Relaxed point defects in TiO2 (C2/m)

Each is one defect in a periodic cell, named by the atoms that it adds and removes. Nearby atoms may have rearranged, and its site needn't be the most stable one. Unless it was free, the lattice is the bulk crystal's, which may come from another functional.

One O vacancy (O71Ti36), relaxed in r2SCAN+rVV10:
107
Lattice="0 -11.1795 0 -7.9965 16.7693 6.2637 -10.2524 0 -6.2561" pbc="T T T"
Ti -8.405 -7.472 -4.487
Ti -8.405 -3.708 -4.487
Ti -8.479 0 -4.508
O -12.484 -5.59 -4.41
Ti -12.025 -3.726 -4.439
O -12.503 -1.864 -4.413
Ti -12.05 0 -4.426
O -12.503 1.864 -4.413
Ti -12.025 3.726 -4.439
O -7.999 -9.358 -4.121
O -8.04 -5.59 -4.084
O -7.999 -1.821 -4.121
O -10.241 -7.47 -3.942
O -10.241 -3.71 -3.942
O -10.275 0 -3.917
O -6.076 -1.766 -2.357
O -6.076 1.766 -2.357
O -6.076 -5.59 -2.335
O -12.175 0 -2.305
O -12.162 3.723 -2.307
O -12.162 7.456 -2.307
O -8.259 -3.712 -2.197
O -8.287 0 -2.175
O -8.259 3.712 -2.197
O -14.368 5.59 -2.216
O -14.363 1.875 -2.131
O -14.363 9.305 -2.131
O -3.839 -7.461 -1.861
O -3.839 -3.718 -1.861
O -9.903 5.59 -1.861
Ti -4.285 -9.328 -1.831
Ti -7.902 -5.59 -1.795
Ti -4.292 -5.59 -1.828
Ti -10.378 -3.724 -1.827
O -9.904 -1.862 -1.844
Ti -4.285 -1.851 -1.831
Ti -7.898 -1.85 -1.763
Ti -13.993 0 -1.764
Ti -10.386 0 -1.819
O -3.806 0 -1.819
Ti -7.898 1.85 -1.763
O -9.904 1.862 -1.844
Ti -10.378 3.724 -1.827
Ti -13.989 3.747 -1.748
Ti -13.989 7.432 -1.748
O -1.609 -7.454 -0.025
O -4.456 -5.59 0.011
O -1.609 -3.726 -0.025
O -7.669 -1.862 -0.022
O -4.481 -1.868 0.015
O -10.558 0 0.023
O -1.588 0 -0.017
O -7.669 1.862 -0.022
O -4.481 1.868 0.015
O -10.543 3.726 0.014
O -13.818 3.929 0.008
O -16.617 5.59 0
O -7.692 5.59 -0.042
O -13.818 7.251 0.008
O -10.543 7.453 0.014
O -16.632 9.308 0.028
O -13.768 11.18 -0.016
O -16.632 13.052 0.028
Ti -4.257 -1.869 1.761
O -8.325 0 1.842
Ti -7.858 1.864 1.827
Ti -4.257 1.869 1.761
Ti -10.337 3.732 1.768
O -8.318 3.724 1.837
Ti -7.858 5.59 1.8
Ti -4.249 5.59 1.767
Ti -10.337 7.447 1.768
Ti -13.953 7.49 1.838
O -8.318 7.455 1.837
O -14.388 9.315 1.814
Ti -7.858 9.315 1.827
Ti -13.948 11.18 1.818
Ti -10.34 11.18 1.773
O -14.388 13.044 1.814
Ti -13.953 14.869 1.838
O -3.871 -3.726 2.168
O -3.886 0 2.182
O -9.959 1.867 2.175
O -3.871 3.726 2.168
O -9.941 5.59 2.168
O -9.959 9.313 2.175
O -6.074 -1.864 2.326
O -6.074 1.864 2.326
O -12.15 3.782 2.323
O -6.076 5.59 2.297
O -12.15 7.398 2.323
O -12.158 11.18 2.319
O -7.987 5.59 3.928
O -7.995 9.316 3.939
O -7.995 13.043 3.939
O -10.19 7.452 4.09
O -10.201 11.18 4.087
O -10.19 14.907 4.09
Ti -6.207 1.866 4.443
O -5.742 3.728 4.405
Ti -6.209 5.59 4.421
O -5.742 7.451 4.405
Ti -6.207 9.313 4.443
O -5.75 11.18 4.417
Ti -9.799 5.59 4.502
Ti -9.817 9.314 4.487
Ti -9.817 13.045 4.487
